Relaxed point defects in InAs (Fm-3m)

Each is one defect in a periodic cell, named by the atoms that it adds and removes. Nearby atoms may have rearranged, and its site needn't be the most stable one. Unless it was free, the lattice is the bulk crystal's, which may come from another functional.

One interstitial H atom (As16HIn16), relaxed in r2SCAN with the lattice free:
33
Lattice="5.6735 -5.6948 -5.6935 5.6736 5.6947 5.6935 5.6735 -5.7549 5.754" pbc="T T T"
As 2.888 -2.889 -2.849
As 8.465 -2.889 -2.849
As 8.562 -5.745 0.004
In 5.676 -5.622 -0.023
In 8.513 -2.876 0.021
As 5.676 -2.835 0.016
As 11.35 -8.585 0.066
In 11.35 -5.73 0.063
As 11.35 -2.879 0.06
In 11.35 -0.028 0.225
In 2.839 -0.049 2.847
As 5.676 0.048 2.794
In 8.513 -0.049 2.847
In 11.35 -8.589 2.92
In 8.525 -5.794 2.857
As 2.915 -2.936 2.874
As 8.437 -2.936 2.874
In 11.35 -2.886 2.949
In 5.676 -2.67 2.867
As 11.35 -0.1 2.945
As 11.35 -5.671 2.98
In 5.676 2.773 2.967
H 5.676 -4.834 3.81
As 8.438 -5.778 5.719
As 14.262 -5.778 5.719
In 8.524 -2.915 5.736
In 14.175 -2.915 5.736
As 8.464 -0.05 5.698
In 8.513 2.819 5.714
In 11.35 -5.699 5.763
As 11.35 -2.798 5.851
As 11.35 -0.239 8.412
In 8.501 -0.1 8.551

One interstitial O atom (As32In32O), relaxed in r2SCAN with the lattice free:
65
Lattice="0.0426 -0.0424 -11.4032 11.403 -0.0427 -0.0427 0.0427 -11.4032 -0.0424" pbc="T T T"
As 8.587 -11.474 -11.463
As 11.46 -8.601 -11.464
As 2.888 -11.451 -11.441
In 5.748 -11.434 -11.424
In 11.429 -11.443 -11.433
In 2.892 -8.604 -11.42
As 5.723 -8.597 -11.43
In 8.589 -8.602 -11.443
In 11.421 -5.762 -11.424
In 5.736 -5.75 -11.444
As 8.584 -5.736 -11.43
As 2.882 -5.646 -11.433
In 8.59 -2.905 -11.42
As 11.437 -2.902 -11.44
In 8.589 -11.454 -8.592
As 11.46 -11.474 -8.59
In 2.892 -11.43 -8.593
As 5.723 -11.44 -8.587
As 2.869 -8.599 -8.589
In 5.743 -8.601 -8.591
As 8.613 -8.626 -8.616
In 11.44 -8.603 -8.592
As 5.749 -5.763 -8.599
In 8.588 -5.756 -8.59
In 2.892 -5.747 -8.597
As 11.427 -5.736 -8.587
As 2.868 -2.882 -8.592
In 5.734 -2.905 -8.597
As 8.586 -2.883 -8.589
In 11.417 -2.905 -8.593
In 2.806 -2.818 -5.962
In 11.421 -11.434 -5.751
As 5.749 -8.609 -5.752
As 2.891 -5.817 -5.807
As 8.596 -5.762 -5.752
As 5.804 -2.904 -5.808
As 8.584 -11.44 -5.726
In 2.892 -8.607 -5.737
In 8.588 -8.601 -5.746
As 11.427 -8.597 -5.726
In 5.739 -5.751 -5.741
In 11.441 -5.75 -5.739
In 8.594 -2.905 -5.737
In 5.694 -0.051 -5.697
As 11.431 -2.895 -5.635
As 2.839 -0.04 -5.593
As 3.426 -3.439 -3.429
As 11.437 -11.45 -2.892
In 8.59 -11.43 -2.894
As 2.868 -8.603 -2.871
In 5.734 -8.608 -2.895
As 8.586 -8.599 -2.872
In 11.417 -8.603 -2.895
As 5.804 -5.818 -2.893
In 8.594 -5.747 -2.894
As 11.431 -5.645 -2.884
As 8.589 -2.881 -2.871
In 2.806 -5.973 -2.808
In 0.066 -2.792 -2.782
In 5.959 -2.819 -2.809
In 2.779 -0.081 -2.783
As 5.59 -0.041 -2.842
O 2.389 -2.402 -2.392
In 2.779 -2.793 -0.071
As 5.59 -2.853 -0.03

One interstitial N atom (As32In32N), relaxed in r2SCAN with the lattice free:
65
Lattice="0.0529 -0.0529 -11.3982 11.3982 -0.053 -0.053 0.053 -11.3982 -0.053" pbc="T T T"
In 5.795 -11.457 -11.453
In 11.457 -5.796 -11.453
As 8.62 -11.456 -11.441
In 2.91 -8.588 -11.408
As 5.752 -8.616 -11.436
In 8.597 -8.598 -11.418
As 11.455 -8.621 -11.441
In 5.755 -5.756 -11.427
As 8.615 -5.753 -11.436
As 2.898 -5.749 -11.411
In 2.901 -2.902 -11.421
As 5.748 -2.899 -11.411
In 8.587 -2.911 -11.408
As 11.483 -11.484 -8.713
In 8.633 -11.457 -8.616
As 5.802 -11.444 -8.623
As 2.898 -8.591 -8.569
In 5.755 -8.607 -8.576
As 8.615 -8.616 -8.572
In 11.457 -8.634 -8.616
In 2.907 -5.752 -8.571
As 5.772 -5.772 -8.592
In 8.606 -5.756 -8.576
As 11.443 -5.803 -8.623
In 0.056 -2.898 -8.591
As 2.911 -2.912 -8.574
In 5.751 -2.908 -8.571
As 8.591 -2.899 -8.569
In 2.897 -0.057 -8.591
In 11.453 -11.454 -6.07
As 0.048 -2.971 -5.791
As 2.971 -0.049 -5.791
As 8.653 -11.448 -5.684
As 11.447 -8.654 -5.684
In 2.901 -8.601 -5.722
As 5.748 -8.591 -5.719
In 8.587 -8.588 -5.731
In 0.056 -5.771 -5.718
As 2.911 -5.754 -5.731
In 5.751 -5.751 -5.728
As 8.59 -5.749 -5.719
In 2.897 -2.898 -5.718
As 5.753 -2.912 -5.731
In 8.6 -2.902 -5.722
In 5.77 -0.057 -5.718
As 0.562 -0.563 -3.382
In 3.197 -11.4 -2.875
As 5.84 -11.43 -2.905
In 8.771 -11.378 -2.852
In 11.377 -8.772 -2.852
As 2.81 -8.601 -2.869
In 5.742 -8.581 -2.879
As 8.567 -8.568 -2.877
In 2.897 -5.771 -2.877
As 5.749 -5.75 -2.866
As 11.429 -5.841 -2.905
In 8.58 -5.743 -2.879
In 11.4 -3.198 -2.875
As 2.971 -2.972 -2.869
In 5.77 -2.898 -2.877
As 8.6 -2.811 -2.869
N 10.983 -10.984 -2.459
In 11.377 -11.378 -0.246
As 2.81 -11.395 -0.075
As 11.394 -2.811 -0.075
